Relaxed structures: amorphous Ga39In39Zn22 oxide

A learned potential made each cell by melting and quenching, and DFT then relaxed it at 0 K.

A cell of the glass, with its volume free (Ga16In16O57Zn9), relaxed in r2SCAN+rVV10:
98
Lattice="10.6677 0 0 0 10.6677 0 0 0 10.6677" pbc="T T T"
O 9.532 8.342 0.026
Ga 6.68 10.531 0.033
O 2.902 3.251 0.051
Ga 7.407 4.76 0.11
O 6.386 8.73 0.359
Zn 4.693 2.657 0.588
O 0.247 3.26 0.646
O 9.132 5.72 0.631
O 10.248 0.378 0.661
Ga 7.862 7.395 0.826
O 2.429 0.622 1.08
Ga 1.776 2.351 1.191
O 3.03 8.103 1.207
O 8.069 3.255 1.294
Zn 1.213 7.233 1.43
O 6.632 5.943 1.506
In 4.595 6.676 1.552
O 7.482 0.245 1.72
Ga 2.606 9.697 2.13
In 9.771 4.534 2.169
In 9.535 9.766 2.183
Zn 7.004 2.027 2.402
O 0.891 5.612 2.359
O 5.002 2.341 2.454
O 8.204 8.227 2.502
Zn 6.307 9.526 2.522
O 0.874 8.888 2.607
O 3.826 5.139 2.791
O 4.304 10.211 2.807
O 2.08 2.842 2.99
O 5.546 7.781 3.043
Ga 2.131 4.771 3.348
Ga 3.752 1.238 3.433
Zn 7.174 6.689 3.536
O 9.832 3.191 3.746
Zn 5.015 3.882 3.705
O 2.087 0.237 3.803
O 9.911 0.175 3.927
O 8.794 5.583 3.928
In 0.592 1.763 4.156
O 7.285 2.27 4.308
Ga 1.384 9.149 4.517
O 6.284 10.453 4.487
Ga 8.168 3.849 4.638
O 2.969 8.082 4.647
O 6.411 4.739 4.687
In 4.922 8.838 4.74
O 4.084 2.35 4.944
In 8.147 0.478 4.97
O 1.49 5.055 5.149
O 0.563 7.566 5.309
O 6.418 7.414 5.462
In 10.112 5.846 5.613
O 3.865 5.441 5.757
Ga 2.41 6.712 5.827
Ga 5.654 5.801 5.996
O 1.153 2.337 6.057
In 5.423 1.228 6.198
O 8.762 9.64 6.232
In 2.856 3.549 6.283
O 8.966 4.184 6.286
O 1.304 9.896 6.298
O 4.371 10.078 6.303
Zn 7.694 8.015 6.718
Zn 10.435 8.724 6.809
O 7.436 1.262 6.957
O 9.359 7.117 7.275
Ga 2.982 9.482 7.335
In 0.81 0.938 7.53
O 2.461 7.605 7.511
O 5.102 2.837 7.564
O 5.781 5.987 7.79
Ga 9.442 3.657 7.948
Ga 8.175 10.482 7.938
O 2.727 0.588 8.138
O 2.666 4.393 8.134
O 6.997 9.094 8.201
O 10.579 5.011 8.409
O 10.046 10.167 8.366
O 10.402 2.251 8.688
Zn 6.621 2.416 8.741
In 4.579 4.635 8.804
O 4.057 8.929 8.992
In 5.803 7.686 9.139
O 8.157 3.602 9.27
In 9.672 6.625 9.357
Ga 2.67 7.608 9.536
O 7.791 0.816 9.569
In 1.384 4.43 9.763
O 7.499 6.545 9.754
O 1.66 9.259 9.831
In 3.373 0.004 9.981
O 4.168 6.424 10.067
Ga 10.595 9.723 10.073
O 5.811 3.834 10.25
O 1.228 6.533 10.196
O 5.181 0.904 10.402
In 9.246 2.091 10.552

A cell of the glass, with its volume free (Ga16In16O57Zn9), relaxed in r2SCAN+rVV10:
98
Lattice="10.7096 0 0 0 10.7096 0 0 0 10.7096" pbc="T T T"
O 6.005 7.3 0.103
O 1.427 8.343 0.112
In 7.86 6.284 0.506
In 4.516 5.853 0.593
O 3.782 9.611 0.57
Zn 8.168 10.56 0.552
O 1.715 1.115 0.692
O 8.854 4.382 0.948
Zn 5.72 9.14 1.104
In 4.068 0.914 1.29
Zn 2.154 3.086 1.337
O 0.471 6.012 1.573
Ga 2.303 9.194 1.68
Zn 0.234 1.077 2.042
O 8.01 8.832 2.005
Ga 10.213 4.551 2.146
O 9.097 0.507 2.157
O 5.867 0.327 2.362
O 0.569 3.105 2.421
O 7.159 6.053 2.444
O 3.452 2.412 2.572
O 6.553 3.17 2.55
O 4.283 5.437 2.62
O 2.579 7.566 2.586
O 0.565 9.294 2.571
Zn 7.483 1.48 2.93
O 5.303 8.298 2.946
Ga 0.772 7.278 2.962
Ga 9.421 9.442 3.144
O 3.076 10.296 3.078
Ga 7.067 7.745 3.154
Ga 7.491 4.467 3.395
Ga 4.09 7.06 3.54
In 4.759 3.61 3.639
O 9.279 4.689 3.739
O 9.774 7.526 3.69
O 0.7 0.989 4.047
In 4.863 0.121 4.202
Zn 1.361 2.866 4.247
O 0.957 5.88 4.334
Ga 1.827 10.301 4.471
O 8.115 2.107 4.696
Ga 9.866 6.073 4.845
O 9.026 10.099 4.836
O 7.388 7.76 4.92
O 2.964 3.717 5.019
O 6.469 4.628 4.991
O 5.216 2.079 5.08
O 3.838 6.594 5.321
Ga 2.375 5.449 5.376
In 9.82 1.285 5.47
O 1.349 8.866 5.493
O 3.095 0.348 5.712
O 5.494 9.671 5.76
O 0.251 3.066 5.874
Zn 6.888 2.736 6.009
In 6.983 6.27 6.192
In 7.556 9.496 6.19
O 9.084 5.758 6.444
In 3.714 2.35 6.604
Ga 4.1 10.04 7.039
Ga 0.846 9.407 7.142
O 10.539 0.266 7.239
O 1.936 5.575 7.157
O 7.753 0.384 7.546
O 4.74 0.897 7.717
In 0.734 3.841 7.696
In 3.774 6.436 7.676
O 7.708 7.998 7.679
O 4.347 4.027 7.84
O 5.796 6.196 7.831
O 7.026 3.041 7.926
O 4.41 8.516 8.087
In 9.294 6.669 8.322
O 0.143 8.119 8.258
O 2.219 10.047 8.325
O 2.313 2.544 8.366
Ga 9.211 0.747 8.598
Ga 6.149 4.53 8.594
O 10.294 2.349 8.857
Zn 6.29 8.251 9.023
In 6.248 1.108 9.063
O 10.643 5.129 9.158
In 1.32 0.97 9.348
O 7.845 5.286 9.27
Ga 3.776 3.345 9.534
Zn 3.127 8.782 9.62
In 8.816 3.5 9.794
O 3.251 6.714 9.762
Ga 10.538 8.747 10.021
O 10.098 10.507 10.005
O 8.054 1.553 10.077
O 4.511 1.775 10.207
O 6.601 9.944 10.186
O 5.362 4.322 10.258
O 9.262 7.49 10.323
In 1.344 6.068 10.393
O 2.623 4.319 10.707

A cell of the glass, with its volume free (Ga16In16O57Zn9), relaxed in r2SCAN+rVV10:
98
Lattice="10.7778 0 0 0 10.7778 0 0 0 10.7778" pbc="T T T"
O 5.962 1.519 0.089
O 9.938 5.905 0.092
O 4.245 9.688 0.121
O 3.111 2.529 0.162
Zn 3.588 7.698 0.193
O 5.375 6.983 0.538
Zn 6.845 8.306 0.673
O 7.762 4.619 0.868
Zn 2.555 10.378 0.931
In 3.464 4.605 0.977
O 7.386 10.124 0.951
O 8.306 1.945 1.23
Zn 5.376 10.743 1.369
In 6.391 3.091 1.542
O 2.361 8.491 1.585
Ga 0.455 8.475 1.668
Ga 3.052 2.069 2.061
In 9.147 5.821 2.061
In 8.791 0.244 2.413
O 4.86 1.693 2.438
Zn 5.682 6.393 2.383
O 10.609 10.046 2.447
O 2.234 3.649 2.473
O 4.945 4.578 2.488
O 7.499 7.169 2.513
O 2.354 0.513 2.637
O 0.021 6.969 2.554
O 4.834 9.763 3.041
Ga 3.371 8.65 3.159
O 9.743 4.238 3.328
O 4.239 7.068 3.492
O 6.807 3.216 3.611
O 7.781 9.913 3.879
O 9.032 1.51 4.142
In 0.925 3.928 4.097
In 0.982 0.005 4.162
Ga 5.138 3.774 4.19
Ga 7.76 8.088 4.171
Ga 8.481 3.282 4.322
O 1.939 8.837 4.298
In 4.82 0.579 4.366
Zn 0.565 7.216 4.426
O 1.714 5.656 4.777
O 4.064 2.496 4.922
O 9.357 7.566 4.883
O 1.096 1.989 5.03
Ga 4.772 6.855 5.231
Ga 8.383 0.181 5.37
O 6.416 7.68 5.41
O 5.198 5.07 5.467
O 10.319 10.298 5.587
O 3.184 0.014 5.699
O 6.447 0.779 5.735
O 8.146 4.07 5.944
O 0.173 4.037 6.386
Ga 9.857 8.598 6.422
O 3.531 7.101 6.547
O 0.763 7.723 6.458
In 2.515 8.929 6.458
In 2.973 1.985 6.638
Ga 0.016 2.175 6.588
O 8.152 9.631 6.795
O 9.056 1.549 6.91
In 1.838 5.719 6.862
In 9.409 5.163 7.198
Ga 4.968 4.692 7.273
Ga 5.846 0.198 7.367
Zn 7.609 2.892 7.416
O 3.19 4.114 7.491
O 8.864 7.13 7.487
In 6.833 7.888 7.523
O 5.264 9.249 7.665
O 1.273 1.67 7.846
O 5.776 3.119 7.804
O 5.867 6.064 8.116
Ga 8.93 0.127 8.164
O 4.231 0.947 8.154
O 10.142 9.486 8.356
O 0.416 5.912 8.479
O 2.35 9.091 8.543
O 7.126 0.413 8.69
O 8.332 4.222 8.848
Zn 4.02 9.896 9.027
In 9.644 7.457 9.428
Ga 0.871 9.744 9.391
In 4.726 2.47 9.509
O 9.309 1.202 9.722
Zn 1.425 2.077 9.771
O 7.581 7.587 9.793
In 6.703 5.585 9.974
Ga 0.815 5.372 10.206
O 1.359 0.32 10.464
Ga 7.63 0.781 10.495
In 9.223 3.311 10.543
O 0.482 3.573 10.464
O 5.228 4.199 10.589
O 0.189 8.499 10.632
O 2.468 6.034 10.71

A cell of the glass, with its volume free (Ga16In16O57Zn9), relaxed in r2SCAN+rVV10:
98
Lattice="10.8307 0 0 0 10.8307 0 0 0 10.8307" pbc="T T T"
O 7.204 8.021 0.044
O 8.537 0.486 0.231
O 3.693 6.785 0.302
Zn 10.432 0.962 0.517
O 0.357 4.562 0.731
Ga 1.861 3.563 0.758
O 0.822 7.873 1.004
O 1.3 1.835 1.118
O 5.595 9.935 1.163
O 6.149 2.27 1.342
In 10.257 6.384 1.382
O 3.816 1.087 1.666
In 7.51 4.003 1.79
Ga 7.548 7.568 1.805
Zn 7.733 1.094 1.909
O 8.277 5.864 1.863
O 3.061 4.035 2.097
In 4.479 6.07 2.247
O 10.722 10.729 2.294
Ga 4.564 2.803 2.432
O 9.156 8.292 2.429
Zn 1.039 9.173 2.359
Ga 4.302 10.224 2.465
O 5.618 4.416 2.671
O 5.995 7.446 2.836
O 2.995 8.971 2.786
O 8.454 2.586 2.951
Zn 0.997 1.302 3.167
O 0.108 5.965 3.344
O 7.742 10.768 3.37
Ga 9.396 9.918 3.497
O 3.037 6.363 3.652
In 1.733 4.768 3.773
O 0.806 2.956 4.048
O 5.026 10.622 4.078
O 4.283 2.592 4.315
Ga 2.483 7.992 4.32
O 0.705 8.648 4.307
O 2.254 0.454 4.47
In 9.834 7.101 4.64
Zn 6.672 9.687 4.6
Zn 6.5 6.794 4.653
O 9.981 0.367 4.907
In 8.237 1.691 4.883
O 8.14 5.889 5.002
O 8.689 8.808 4.984
Ga 3.921 0.879 5.059
Ga 5.077 3.784 5.521
Zn 0.983 10.337 5.468
O 5.201 5.591 5.552
O 6.801 3.151 5.695
Ga 0.358 3.202 5.816
O 5.878 8.325 5.843
O 9.388 3.233 5.997
O 1.526 4.737 5.954
Ga 8.033 4.479 6.134
O 2.692 7.776 6.137
O 7.259 0.059 6.154
O 10.27 7.089 6.721
In 9.147 10.018 6.665
O 4.491 0.553 6.812
In 4.507 7.034 6.884
O 4.123 3.316 7.092
O 1.207 2.165 7.15
In 1.34 6.528 7.302
O 0.409 10.242 7.254
In 5.878 9.882 7.391
O 9.192 0.945 7.847
In 2.262 3.809 7.949
O 7.734 5.215 7.863
Ga 4.822 1.916 8.025
O 3.329 5.798 8.172
Ga 0.151 1.139 8.284
O 0.481 4.82 8.426
In 9.049 6.82 8.367
O 5.123 8.252 8.48
O 9.039 8.905 8.605
O 6.352 2.628 8.838
Zn 0.248 9.185 8.873
O 1.377 7.704 9.042
Ga 6.913 4.387 9.326
O 6.536 10.682 9.284
In 8.231 1.779 9.396
O 3.923 1.307 9.528
O 10.39 2.431 9.693
O 0.649 0.036 9.833
Ga 10.267 4.324 9.919
Ga 3.937 5.373 9.867
O 2.873 3.862 10.051
O 9.549 6.07 10.159
Zn 8.039 9.609 10.152
O 5.691 5.302 10.257
O 8.214 3.688 10.481
In 5.184 8.468 10.52
Ga 2.176 7.891 10.66
O 3.212 9.417 10.71
In 2.468 0.514 10.776
In 5.49 0.869 10.829

A cell of the glass, with its volume free (Ga16In16O57Zn9), relaxed in r2SCAN+rVV10:
98
Lattice="10.7446 0 0 0 10.7446 0 0 0 10.7446" pbc="T T T"
O 9.002 4.167 0.086
O 1.252 4.6 0.124
O 9.931 9.374 0.144
In 2.048 2.583 0.296
In 7.452 2.785 0.545
O 3.237 8.872 0.653
O 6.242 0.685 0.833
O 5.486 3.46 0.791
Zn 10.294 0.436 0.889
In 8.544 7.841 1.036
O 3.533 1.314 1.111
Ga 10.486 4.263 1.099
In 1.031 8.536 1.116
In 2.81 5.602 1.224
Ga 3.287 10.378 1.727
O 0.278 2.617 1.92
O 7.542 6.274 2.026
O 1.489 10.299 2.118
O 2.852 3.763 2.226
O 1.764 6.982 2.44
O 10.13 8.017 2.434
Ga 6.337 10.579 2.436
Zn 4.809 3.746 2.535
O 7.383 9.02 2.489
O 8.013 2.96 2.64
O 10.09 5.133 2.642
O 4.462 6.061 2.581
O 9.645 0.27 2.809
In 6.056 7.364 2.892
O 4.578 9.975 2.981
Ga 9.574 2.08 3.06
Zn 8.233 4.95 3.248
Ga 0.162 6.525 3.482
Zn 0.918 0.086 3.831
In 1.591 3.268 3.777
O 6.508 0.764 3.981
In 9.249 9.191 4.024
In 3.145 6.656 4.085
O 4.995 3.052 4.3
O 2.332 1.303 4.496
Zn 6.986 2.582 4.478
O 10.465 2.704 4.536
O 1.429 5.333 4.476
In 4.494 0.716 4.65
O 9.81 7.191 4.816
O 6.011 7.293 4.921
O 7.793 4.367 5.061
O 0.007 10.051 5.248
O 2.426 7.91 5.542
O 3.891 5.47 5.637
O 7.955 9.363 5.637
Ga 4.385 3.629 6.012
O 4.665 9.724 5.989
O 2.464 3.325 6.117
Ga 6.272 8.783 6.124
O 7.949 1.756 6.185
In 9.47 3.412 6.242
Zn 6.716 5.74 6.199
Ga 1.77 1.579 6.426
Ga 1.753 5.049 6.373
Zn 1.317 9.275 6.462
O 4.735 1.731 6.571
Ga 9.888 6.787 6.589
Ga 8.172 0.022 6.807
O 10.698 5.1 6.816
In 3.904 7.283 6.874
O 2.451 0.055 7.141
O 0.168 2.035 7.145
O 5.654 4.244 7.274
O 8.286 6.259 7.288
O 5.881 7.468 7.422
Ga 4.382 0.13 7.516
O 0.034 8.126 7.534
Zn 6.738 2.584 7.58
O 6.525 10.379 7.696
O 2.551 5.836 7.816
O 8.692 3.284 8.215
O 9.141 10.398 8.394
O 3.33 8.34 8.611
In 9.976 1.649 8.941
In 8.564 5.186 9.077
Zn 6.715 7.359 9.142
Ga 10.062 8.595 9.172
Ga 2.293 6.889 9.269
O 4.439 0.103 9.382
O 6.381 2.093 9.419
In 4.904 4.499 9.445
O 3.597 2.915 9.616
O 6.616 5.519 9.695
O 8.714 7.332 9.738
In 7.163 10.712 9.713
Ga 4.364 9.07 9.961
O 0.801 7.484 10.09
O 3.719 6.125 10.243
O 0.749 1.21 10.258
O 6.205 8.817 10.322
Ga 4.811 1.697 10.505
O 8.713 1.222 10.632

A cell of the glass, with its volume free (Ga16In16O57Zn9), relaxed in r2SCAN+rVV10:
98
Lattice="10.6589 0 0 0 10.6589 0 0 0 10.6589" pbc="T T T"
In 1.92 1.549 0.012
O 7.679 6.058 0.036
In 9.194 7.741 0.189
In 8.189 3.066 0.561
In 7.217 0.004 0.709
O 2.704 6.52 0.691
In 4.038 9.931 0.723
O 1.337 3.416 0.75
O 0.077 0.769 0.851
O 5.417 6.901 1.341
O 0.232 8.501 1.387
O 3.371 1.18 1.503
O 6.829 1.892 1.734
O 0.156 5.474 1.69
Zn 4.971 2.235 1.752
O 4.255 4.016 1.751
Ga 7.025 6.21 1.838
O 5.676 9.976 1.983
Ga 3.762 6.97 2.133
Ga 0.362 3.743 2.319
O 8.464 7.299 2.318
Ga 10.502 10.192 2.28
O 9.205 3.319 2.441
O 3.285 8.747 2.367
O 8.615 10.473 2.397
O 6.84 4.775 2.935
In 10.65 7.05 3.016
Zn 2.517 1.751 3.216
O 1.284 0.163 3.326
Zn 7.639 1.359 3.426
In 4.812 4.33 3.738
O 3.581 6.035 3.716
O 1.291 3.176 3.753
In 7.97 8.828 3.805
Ga 2.381 9.461 3.835
Ga 5.311 9.634 3.773
Ga 8.379 4.3 3.911
O 10.074 8.904 3.893
O 4.272 2.295 4.031
O 5.975 7.921 4.031
O 10.059 5.448 4.409
O 6.803 10.581 4.509
O 1.709 7.897 4.59
O 3.829 10.245 4.683
O 7.722 2.739 4.8
Ga 3.004 6.729 5.334
O 7.76 5.231 5.516
In 0.839 3.961 5.611
Zn 0.174 9.013 5.63
O 8.084 7.851 5.698
O 5.26 4.722 5.751
In 3.958 1.363 5.913
In 6.206 6.818 5.939
Ga 9.22 6.327 5.975
Ga 6.732 3.642 6.156
Zn 7.251 0.525 6.322
O 2.004 5.55 6.312
O 1.231 10.436 6.363
O 2.325 2.59 6.451
O 4.269 7.441 6.464
O 10.105 2.681 6.685
O 9.073 10.609 6.746
O 5.862 1.992 6.884
O 10.257 7.695 6.896
Ga 10.594 0.958 6.976
O 10.097 5.138 7.183
O 6.618 9.679 7.418
O 3.862 0.192 7.685
In 8.444 8.718 7.793
O 7.466 3.87 7.9
Ga 9.314 3.719 8.041
In 0.913 6.444 7.958
O 7.157 6.815 8.025
Zn 2.517 3.438 8.066
In 2.055 9.955 8.224
Zn 3.991 7.14 8.365
Ga 5.266 9.982 8.53
O 2.203 7.916 8.585
O 0.648 1.07 8.772
In 5.602 2.314 8.996
O 1.843 4.854 9.148
Ga 6.795 5.284 9.135
O 4.906 5.661 9.195
O 9.919 9.256 9.296
O 3.582 2.765 9.552
O 4.627 8.631 9.612
Ga 9.936 0.341 9.889
O 9.663 3.848 9.852
O 0.024 6.643 9.9
O 5.525 0.49 10.004
O 8.339 1.263 10.011
O 6.434 3.711 10.252
Zn 6.089 7.57 10.277
O 7.515 8.87 10.346
O 2.264 10.064 10.307
Ga 0.46 4.917 10.513
In 3.611 4.739 10.606
Zn 1.587 7.99 10.612
